Relaxed structures: I-42d MgSiAs2(110) on P-3m1 Ho2O2Se(0001)

2 cells of MgSiAs2(110) on 7 of Ho2O2Se(0001), with [1-11] along [1-100]; the film is strained by +0.9% and −3.1% in the plane and +1.0% along its normal. The learned potential PET-MAD placed the film on the substrate, for up to three pairs of terminations. DFT then relaxed up to 6 Å on each side of the interface, with the rest of the substrate held and the rest of the film rigid, and the same atoms of each slab alone.

The interface (44 As, 42 Ho, 22 Mg, 42 O, 21 Se and 22 Si atoms), relaxed in r2SCAN+rVV10:
193
Lattice="0 6.5639 0 -13.2638 -3.282 0 0 0 56" pbc="T T F"
O -9.474 -1.094 6.678
O -5.684 -1.094 6.678
O -11.369 2.188 6.678
O -7.579 2.188 6.678
O -3.79 2.188 6.678
O 0 2.188 6.678
O -1.895 5.47 6.678
Ho -11.37 -2.189 7.254
Ho -9.476 1.093 7.254
Ho -5.686 1.093 7.254
Ho -1.896 1.093 7.254
Ho -7.581 4.375 7.254
Ho -3.791 4.375 7.254
Ho -0.001 4.375 7.254
Se -11.37 0.002 9.254
Se -7.58 0.002 9.254
Se -3.79 0.002 9.254
Se -0.001 0.002 9.254
Se -9.475 3.284 9.254
Se -5.685 3.284 9.254
Se -1.895 3.284 9.254
Ho -9.478 -1.096 11.253
Ho -5.689 -1.095 11.253
Ho -11.373 2.187 11.253
Ho -7.583 2.187 11.253
Ho -3.794 2.187 11.253
Ho -0.004 2.187 11.253
Ho -1.899 5.468 11.253
O -11.369 -2.188 11.835
O -9.474 1.094 11.835
O -5.684 1.094 11.835
O -1.895 1.094 11.835
O -7.579 4.376 11.835
O -3.79 4.376 11.835
O 0 4.376 11.835
O -9.474 -1.094 13.526
O -5.684 -1.094 13.526
O -11.369 2.188 13.526
O -7.579 2.188 13.526
O -3.79 2.188 13.526
O 0 2.188 13.526
O -1.895 5.47 13.526
Ho -11.369 -2.188 14.088
Ho -9.474 1.094 14.088
Ho -5.684 1.094 14.088
Ho -1.895 1.094 14.088
Ho -7.579 4.376 14.088
Ho -3.79 4.376 14.088
Ho 0 4.376 14.088
Se -11.369 0 16.053
Se -7.579 0 16.053
Se -3.79 0 16.053
Se 0 0 16.053
Se -9.474 3.282 16.053
Se -5.684 3.282 16.053
Se -1.895 3.282 16.053
Ho -9.474 -1.094 18.017
Ho -5.684 -1.094 18.017
Ho -11.369 2.188 18.017
Ho -7.579 2.188 18.017
Ho -3.79 2.188 18.017
Ho 0 2.188 18.017
Ho -1.895 5.47 18.017
O -11.369 -2.188 18.579
O -9.474 1.094 18.579
O -5.684 1.094 18.579
O -1.895 1.094 18.579
O -7.579 4.376 18.579
O -3.79 4.376 18.579
O 0 4.376 18.579
O -9.474 -1.094 20.27
O -5.684 -1.094 20.27
O -11.369 2.188 20.27
O -7.579 2.188 20.27
O -3.79 2.188 20.27
O 0 2.188 20.27
O -1.895 5.47 20.27
Ho -11.39 -2.185 20.846
Ho -9.483 1.087 20.841
Ho -5.68 1.096 20.83
Ho -1.881 1.098 20.826
Ho -7.584 4.377 20.829
Ho -3.787 4.374 20.829
Ho -0.017 4.392 20.834
Se -3.731 0.033 22.705
Se -5.795 3.284 22.741
Se -11.44 0.049 22.794
Se -0.015 0.05 22.804
Se -1.868 3.295 22.765
Se -7.665 -0.061 22.914
Se -9.412 3.19 22.929
Ho -3.869 2.288 24.547
Ho -5.512 -1.108 24.623
Ho -9.813 -1.177 24.666
Ho -1.889 5.529 24.783
Ho -11.393 2.232 24.855
O -5.578 1.024 25.046
Ho -0.158 2.312 24.967
O -3.717 4.397 25.034
Ho -7.507 1.97 25.073
O -11.641 -2.171 25.242
O -13.259 1.229 25.248
O -2.138 1.303 25.588
O -9.66 0.789 25.654
O -6.501 3.984 25.932
As -9.248 3.941 27.202
Mg -2.852 1.159 27.519
Si -6.949 3.758 27.541
Mg -9.85 0.057 27.555
As -2.499 5.169 27.586
As -12.603 -0.21 27.843
As -6.062 1.576 27.773
Si -0.402 5.082 28.287
As -6.064 4.901 29.432
Mg -9.859 3.189 29.63
As -12.479 3.175 29.666
Si -6.702 0.573 29.765
Mg -3.527 4.546 29.847
As -9.046 0.726 29.935
Si -0.044 2.085 29.862
As -2.405 2.196 29.914
As -5.729 1.457 31.728
As -12.353 -0.217 31.755
Mg -6.674 3.877 31.807
Si -10.005 -0.269 31.853
Si -3.387 1.314 31.87
Mg -0.085 5.43 31.931
As -9.274 4.087 32.021
As -2.682 5.667 32.027
As -9.287 0.772 33.823
As -2.655 2.413 33.823
Mg -6.695 0.547 33.97
Mg -0.063 2.188 33.97
Si -10.008 2.98 33.991
Si -3.376 4.621 33.991
As -12.361 3.084 34.136
As -5.729 4.725 34.136
As -9.044 3.905 35.929
As -2.413 5.546 35.929
Mg -10.014 -0.275 36.096
Mg -3.382 1.366 36.096
Si -6.691 3.802 36.077
Si -0.059 5.443 36.077
As -12.605 -0.048 36.245
As -5.973 1.593 36.245
As -12.603 3.233 38.038
As -5.971 4.874 38.038
Si -6.692 0.518 38.206
Si -0.06 2.159 38.206
Mg -10.011 3.008 38.185
Mg -3.379 4.649 38.185
As -9.045 0.623 38.351
As -2.413 2.264 38.351
As -12.361 -0.197 40.145
As -5.729 1.444 40.145
Si -10.007 -0.3 40.292
Si -3.376 1.341 40.292
Mg -6.698 3.828 40.311
Mg -0.066 5.469 40.311
As -9.289 4.055 40.46
As -2.657 5.696 40.46
As -9.287 0.772 42.253
As -2.655 2.413 42.253
Mg -6.695 0.547 42.4
Mg -0.063 2.188 42.4
Si -10.008 2.98 42.422
Si -3.376 4.621 42.422
As -12.361 3.084 42.567
As -5.729 4.725 42.567
As -9.053 3.904 44.378
As -2.421 5.545 44.378
Mg -10.022 -0.253 44.524
Mg -3.39 1.388 44.524
Si -6.698 3.775 44.481
Si -0.066 5.416 44.481
As -12.62 -0.076 44.679
As -5.988 1.565 44.679
As -12.579 3.217 46.409
As -5.947 4.859 46.409
Si -6.709 0.488 46.66
Si -0.077 2.129 46.66
Mg -9.991 3.069 46.721
Mg -3.359 4.71 46.721
As -9.078 0.649 46.815
As -2.446 2.29 46.815
Si -10.147 -0.794 48.291
Si -3.515 0.847 48.291
Mg -6.921 3.558 48.401
Mg -0.289 5.199 48.401
As -12.432 -0.457 48.727
As -5.801 1.184 48.727
As -9.364 3.901 49.186
As -2.732 5.542 49.186

The strained slab of I-42d MgSiAs2(110) alone (44 As, 22 Mg and 22 Si atoms), relaxed in r2SCAN+rVV10:
88
Lattice="0 6.5639 0 -13.2638 -3.282 0 0 0 35.84" pbc="T T F"
As -9.274 3.826 6.923
As -2.643 5.467 6.923
As -12.928 -0.138 7.373
As -6.297 1.502 7.372
Mg -10.297 -0.465 7.685
Mg -3.665 1.176 7.684
Si -7.248 3.59 7.812
Si -0.617 5.232 7.812
As -12.654 3.249 9.28
As -6.023 4.891 9.28
Mg -10.023 3.072 9.366
Mg -3.391 4.713 9.366
Si -6.786 0.543 9.457
Si -0.155 2.184 9.457
As -9.134 0.673 9.688
As -2.503 2.314 9.687
As -12.467 -0.173 11.418
As -5.835 1.468 11.419
Si -10.115 -0.265 11.601
Si -3.483 1.376 11.601
Mg -6.772 3.872 11.601
Mg -0.141 5.513 11.601
As -9.389 4.086 11.722
As -2.757 5.727 11.722
As -9.374 0.815 13.539
As -2.742 2.456 13.539
Mg -6.782 0.59 13.685
Mg -0.15 2.231 13.685
Si -10.095 3.023 13.707
Si -3.463 4.664 13.707
As -12.447 3.127 13.852
As -5.815 4.768 13.852
As -9.131 3.949 15.645
As -2.499 5.59 15.645
Mg -10.1 -0.232 15.812
Mg -3.468 1.409 15.812
Si -6.778 3.846 15.793
Si -0.146 5.487 15.793
As -12.692 -0.004 15.961
As -6.06 1.637 15.961
As -12.69 3.276 17.754
As -6.058 4.917 17.754
Si -6.779 0.561 17.922
Si -0.147 2.202 17.922
Mg -10.098 3.051 17.901
Mg -3.466 4.692 17.901
As -9.131 0.666 18.067
As -2.499 2.307 18.067
As -12.447 -0.154 19.86
As -5.815 1.487 19.86
Si -10.094 -0.257 20.008
Si -3.462 1.384 20.008
Mg -6.784 3.871 20.027
Mg -0.152 5.512 20.027
As -9.376 4.098 20.176
As -2.744 5.739 20.176
As -9.374 0.815 21.969
As -2.742 2.456 21.969
Mg -6.782 0.59 22.116
Mg -0.15 2.231 22.116
Si -10.095 3.023 22.137
Si -3.463 4.664 22.137
As -12.447 3.127 22.282
As -5.815 4.768 22.282
As -9.139 3.947 24.094
As -2.507 5.588 24.094
Mg -10.109 -0.21 24.24
Mg -3.477 1.431 24.24
Si -6.785 3.818 24.196
Si -0.153 5.459 24.196
As -12.706 -0.033 24.395
As -6.074 1.608 24.395
As -12.665 3.261 26.125
As -6.033 4.902 26.125
Si -6.795 0.531 26.376
Si -0.163 2.172 26.376
Mg -10.077 3.112 26.437
Mg -3.445 4.753 26.437
As -9.164 0.692 26.531
As -2.532 2.333 26.531
Si -10.234 -0.751 28.007
Si -3.602 0.89 28.007
Mg -7.008 3.601 28.116
Mg -0.376 5.242 28.116
As -12.519 -0.414 28.443
As -5.887 1.227 28.443
As -9.451 3.944 28.902
As -2.819 5.585 28.902
